Relaxed structures: CsK2Cu3Sb2

One point defect at a time was put into CsK2Cu3Sb2: Cu vacancy; Sb vacancy. The perfect cell has 32 atoms. Its lattice was held, and the atoms relaxed.

CsK2Cu3Sb2 (R-3m), relaxed in r2SCAN+D3(BJ):
{"group": "R-3m", "cell": {"a": 6.049, "c": 21.897}, "sites": [["Cs", "3a", 0, 0, 0], ["Cu", "9d", 0, 0.5, 0.5], ["K", "6c", 0, 0, 0.4156], ["Sb", "6c", 0, 0, 0.2485]]}

A neutral Cu vacancy in CsK2Cu3Sb2 (R-3m), 32-atom cell, relaxed in r2SCAN:
{"group": "C2/m", "cell": {"a": 16.38, "b": 12.253, "c": 10.228, "beta": 110.65}, "sites": [["Cs", "4h", 0, 0.2571, 0.5], ["Cs", "4i", 0.2418, 0, 0.014], ["Cu", "2b", 0, 0.5, 0], ["Cu", "4f", 0.25, 0.25, 0.5], ["Cu", "8j", 0.1221, 0.3883, 0.2368], ["Cu", "8j", 0.1331, 0.1457, 0.2809], ["K", "4i", 0.1517, 0, 0.5936], ["K", "4i", 0.1748, 0.5, 0.5756], ["K", "8j", 0.0821, 0.2438, 0.9179], ["Sb", "4i", 0.0058, 0.5, 0.7573], ["Sb", "4i", 0.0216, 0, 0.2421], ["Sb", "8j", 0.2491, 0.2654, 0.2533]]}

A neutral Cu vacancy in CsK2Cu3Sb2 (R-3m), 32-atom cell, relaxed in PBEsol:
{"group": "C2/m", "cell": {"a": 16.17, "b": 12.043, "c": 10.081, "beta": 110.93}, "sites": [["Cs", "4h", 0, 0.2589, 0.5], ["Cs", "4i", 0.2421, 0, 0.0135], ["Cu", "2b", 0, 0.5, 0], ["Cu", "4f", 0.25, 0.25, 0.5], ["Cu", "8j", 0.1226, 0.3858, 0.2395], ["Cu", "8j", 0.132, 0.1504, 0.2786], ["K", "4i", 0.1492, 0, 0.5885], ["K", "4i", 0.1767, 0.5, 0.5766], ["K", "8j", 0.0825, 0.2447, 0.9196], ["Sb", "4i", 0.0061, 0.5, 0.7552], ["Sb", "4i", 0.0209, 0, 0.2337], ["Sb", "8j", 0.2474, 0.2338, 0.7472]]}

A neutral Cu vacancy in CsK2Cu3Sb2 (R-3m), 32-atom cell, relaxed in r2SCAN+D3(BJ):
{"group": "C2/m", "cell": {"a": 16.183, "b": 12.098, "c": 10.103, "beta": 110.69}, "sites": [["Cs", "4h", 0, 0.2565, 0.5], ["Cs", "4i", 0.2404, 0, 0.0138], ["Cu", "2b", 0, 0.5, 0], ["Cu", "4f", 0.25, 0.25, 0.5], ["Cu", "8j", 0.1226, 0.3865, 0.2391], ["Cu", "8j", 0.1325, 0.1479, 0.279], ["K", "4i", 0.1502, 0, 0.5912], ["K", "4i", 0.1744, 0.5, 0.5776], ["K", "8j", 0.0826, 0.2443, 0.9189], ["Sb", "4i", 0.0063, 0.5, 0.7553], ["Sb", "4i", 0.0203, 0, 0.2374], ["Sb", "8j", 0.2482, 0.2346, 0.7475]]}

A neutral Sb vacancy in CsK2Cu3Sb2 (R-3m), 32-atom cell, spin-polarized, relaxed in r2SCAN:
{"group": "R3m", "cell": {"a": 12.253, "c": 22.16}, "sites": [["Cs", "3a", 0, 0, 0.4958], ["Cs", "9b", 0.1681, 0.3362, 0.8346], ["Cu", "9b", 0.0646, 0.1292, 0.654], ["Cu", "9b", 0.1839, 0.092, 0.331], ["Cu", "18c", 0.0238, 0.2619, 0.9983], ["K", "3a", 0, 0, 0.0864], ["K", "3a", 0, 0, 0.9251], ["K", "9b", 0.1671, 0.3343, 0.2482], ["K", "9b", 0.1745, 0.349, 0.4129], ["Sb", "3a", 0, 0, 0.2584], ["Sb", "9b", 0.168, 0.336, 0.5963], ["Sb", "9b", 0.169, 0.3381, 0.0882]]}

A neutral Sb vacancy in CsK2Cu3Sb2 (R-3m), 32-atom cell, spin-polarized, relaxed in PBEsol:
{"group": "R3m", "cell": {"a": 12.043, "c": 21.899}, "sites": [["Cs", "3a", 0, 0, 0.4977], ["Cs", "9b", 0.1693, 0.3387, 0.8352], ["Cu", "9b", 0.0656, 0.1313, 0.6548], ["Cu", "9b", 0.173, 0.0865, 0.3326], ["Cu", "18c", 0.0239, 0.2635, 0.9984], ["K", "3a", 0, 0, 0.0835], ["K", "3a", 0, 0, 0.9236], ["K", "9b", 0.1671, 0.3343, 0.2489], ["K", "9b", 0.1756, 0.3513, 0.4135], ["Sb", "3a", 0, 0, 0.2529], ["Sb", "9b", 0.1685, 0.337, 0.5943], ["Sb", "9b", 0.1713, 0.3426, 0.0886]]}

A neutral Sb vacancy in CsK2Cu3Sb2 (R-3m), 32-atom cell, spin-polarized, relaxed in r2SCAN+D3(BJ):
{"group": "R3m", "cell": {"a": 12.098, "c": 21.897}, "sites": [["Cs", "3a", 0, 0, 0.4975], ["Cs", "9b", 0.1675, 0.335, 0.8332], ["Cu", "9b", 0.0653, 0.1306, 0.6565], ["Cu", "9b", 0.1793, 0.0896, 0.3312], ["Cu", "18c", 0.0234, 0.2626, 0.9981], ["K", "3a", 0, 0, 0.0851], ["K", "3a", 0, 0, 0.9231], ["K", "9b", 0.1668, 0.3336, 0.2486], ["K", "9b", 0.1749, 0.3498, 0.4145], ["Sb", "3a", 0, 0, 0.2547], ["Sb", "9b", 0.1676, 0.3352, 0.5946], ["Sb", "9b", 0.1699, 0.3399, 0.0887]]}
